Relaxed surfaces of H3Re2Mo2 (Pbam)

Miller indices refer to the conventional cell with roughly a = 4.6 Å, b = 9.9 Å, c = 2.9 Å. A slab's termination, or an adsorbate's site, needn't be the most stable one. Unless it was free, the lattice is the bulk crystal's, which may come from another functional.

A (010) slab (12 H, 8 Mo and 8 Re atoms), relaxed in PBEsol:
28
Lattice="2.8704 0 0 0 4.5574 0 0 0 34.3959" pbc="T T F"
H 0 2.38 7.498
Mo 1.435 3.464 8.236
Re 0 1.039 8.948
H 1.435 2.17 9.648
Re 0 3.489 10.556
Mo 1.435 1.102 11.356
H 0 2.265 12.239
H 0 0.011 12.303
Mo 1.435 3.393 13.092
Re 0 1.182 13.909
H 1.435 0.008 14.713
Re 0 3.384 15.526
Mo 1.435 1.174 16.344
H 0 0.01 17.181
H 0 2.288 17.215
Mo 1.435 3.453 18.052
Re 0 1.105 18.87
H 1.435 2.287 19.683
Re 0 3.46 20.487
Mo 1.435 1.114 21.304
H 0 2.29 22.093
H 0 4.544 22.157
Mo 1.435 3.38 23.04
Re 0 1.21 23.84
H 1.435 4.448 24.747
Re 0 3.318 25.448
Mo 1.435 1.185 26.16
H 0 0.102 26.898

A (010) slab (12 H, 8 Mo and 8 Re atoms), relaxed in PBEsol with the first 14 atoms held:
28
Lattice="2.8704 0 0 0 4.5574 0 0 0 33.6002" pbc="T T F"
Mo 1.435 3.45 12.254
Re 0 1.093 13.074
H 1.435 2.279 13.88
Re 0 3.464 14.686
Mo 1.435 1.107 15.505
H 0 2.276 16.341
H 0 4.554 16.382
Mo 1.435 3.386 17.218
Re 0 1.185 18.038
H 1.435 0 18.844
Re 0 3.372 19.65
Mo 1.435 1.171 20.469
H 0 0.003 21.305
H 0 2.282 21.346
Mo 1.435 3.35 7.415
Re 0 1.269 8.116
H 1.435 0.128 8.78
Re 0 3.353 9.719
Mo 1.435 1.172 10.525
H 0 0.009 11.398
H 0 2.27 11.46
Mo 1.435 3.449 22.185
Re 0 1.087 23.005
H 1.435 2.346 23.878
Re 0 3.472 24.6
Mo 1.435 1.089 25.352
H 0 2.214 26.074
H 0 4.539 26.151

A (100) slab (18 H, 12 Mo and 12 Re atoms), relaxed in PBEsol with the first 14 atoms held:
42
Lattice="2.8704 0 0 0 9.9283 0 0 0 27.162" pbc="T T F"
H 0 2.502 11.847
H 1.435 4.964 11.85
H 0 7.426 11.854
Re 0 9.122 12.944
Mo 1.435 1.625 12.958
Re 0 4.158 13.036
Mo 1.435 6.59 13.022
H 1.435 0 14.129
H 0 2.462 14.126
H 0 7.467 14.132
Mo 1.435 3.339 15.237
Re 0 5.77 15.223
Re 0 0.806 15.315
Mo 1.435 8.303 15.3
H 0 2.534 7.461
H 1.435 4.891 7.467
H 0 7.535 7.472
Mo 1.435 1.615 8.427
Mo 1.435 6.578 8.427
Re 0 4.179 8.471
Re 0 9.107 8.518
H 1.435 0.026 9.528
H 0 2.42 9.582
H 0 7.406 9.589
Mo 1.435 3.338 10.609
Re 0 5.753 10.59
Re 0 0.817 10.683
Mo 1.435 8.288 10.66
H 0 2.481 16.446
H 1.435 4.975 16.447
H 0 7.483 16.535
Mo 1.435 1.645 17.581
Re 0 4.16 17.611
Re 0 9.105 17.588
Mo 1.435 6.608 17.684
H 1.435 9.884 18.715
H 0 2.46 18.875
Re 0 0.805 19.732
Re 0 5.759 19.717
Mo 1.435 3.427 19.751
Mo 1.435 8.258 19.804
H 0 7.35 20.761

A (110) slab (18 H, 12 Mo and 12 Re atoms), relaxed in PBEsol with the first 17 atoms held:
42
Lattice="2.8704 0 0 0 10.9243 0 0 0 26.6193" pbc="T T F"
Mo 1.435 5.398 11.046
H 1.435 1.901 11.432
H 1.435 7.363 11.432
Mo 1.435 9.329 11.818
Re 0 3.128 12.173
H 0 5.125 12.456
H 0 10.59 12.462
Re 0 7.125 12.845
Mo 1.435 0.913 13.174
Mo 1.435 4.791 13.831
Re 0 9.503 14.16
H 0 0.579 14.55
H 0 6.039 14.544
Re 0 2.576 14.833
Mo 1.435 7.299 15.187
H 1.435 3.803 15.574
H 1.435 9.265 15.574
H 0 8.069 6.824
H 1.435 0.911 7.042
H 1.435 5.409 7.519
Mo 1.435 7.368 7.829
Re 0 1.087 8.203
H 0 3.265 8.32
Re 0 5.234 8.725
Mo 1.435 9.931 9.049
Mo 1.435 2.876 9.617
Re 0 7.579 10.004
H 0 4.092 10.45
H 0 9.463 10.351
Re 0 0.666 10.701
Mo 1.435 0.315 15.975
Re 0 5.032 16.326
H 0 1.625 16.527
H 0 7.053 16.646
Re 0 9.039 16.953
Mo 1.435 2.791 17.417
Mo 1.435 6.794 18.076
Re 0 0.412 18.212
H 0 2.346 18.687
Re 0 4.608 18.708
Mo 1.435 9.265 19.137
H 0 7.666 19.248

A (021) slab (30 H, 20 Mo and 20 Re atoms), relaxed in PBEsol:
70
Lattice="4.5574 0 0 0 11.4685 0 0 0 27.0247" pbc="T T F"
H 2.021 6.564 7.347
H 2.028 0.755 7.445
H 2.145 3.494 7.482
Mo 1.157 5.008 8.172
Mo 1.171 10.671 8.203
Re 1.073 2.149 8.288
Re 1.203 7.922 8.303
Mo 3.506 0.746 8.958
Re 3.516 3.543 8.96
Mo 3.378 6.488 8.973
Re 3.395 9.268 9.001
H 2.363 2.163 9.703
H 2.313 4.97 9.683
H 4.557 5.031 9.708
H 4.557 10.717 9.701
H 2.326 10.759 9.711
H 4.524 7.886 9.753
Re 1.095 0.721 10.613
Mo 1.109 3.556 10.598
Re 1.207 6.452 10.602
Mo 1.192 9.302 10.63
Re 3.485 2.119 11.401
Mo 3.414 5.031 11.436
Re 3.394 7.853 11.421
Mo 3.472 10.774 11.447
H 2.299 0.711 12.276
H 0.021 3.594 12.306
H 2.301 3.559 12.267
H 0.021 6.437 12.27
H 0.019 9.295 12.292
H 2.307 9.321 12.304
Mo 1.135 2.111 13.092
Re 1.199 5.021 13.115
Mo 1.179 7.844 13.088
Re 1.121 10.763 13.122
Re 3.478 0.687 13.91
Mo 3.414 3.597 13.933
Re 3.4 6.414 13.903
Mo 3.458 9.332 13.937
H 2.3 2.115 14.719
H 0.021 4.997 14.749
H 0.029 7.856 14.721
H 2.297 7.882 14.732
H 0.022 2.15 14.758
H 2.299 10.74 14.755
Mo 1.135 0.677 15.589
Re 1.207 3.589 15.623
Mo 1.193 6.402 15.578
Re 1.115 9.323 15.604
Mo 3.387 2.152 16.426
Re 3.374 4.988 16.412
Mo 3.47 7.875 16.395
Re 3.486 10.724 16.423
H 0.035 0.738 17.341
H 2.278 0.677 17.317
H 0.084 3.545 17.322
H 0.048 6.418 17.314
H 2.278 6.46 17.324
H 2.245 9.29 17.271
Re 1.116 7.909 18.024
Re 1.237 2.165 18.064
Mo 1.227 4.963 18.067
Mo 1.099 10.689 18.052
Re 3.352 3.56 18.736
Re 3.482 9.254 18.722
Mo 3.45 6.505 18.822
Mo 3.436 0.7 18.852
H 4.423 2.214 19.543
H 4.307 4.953 19.579
H 4.3 10.613 19.678
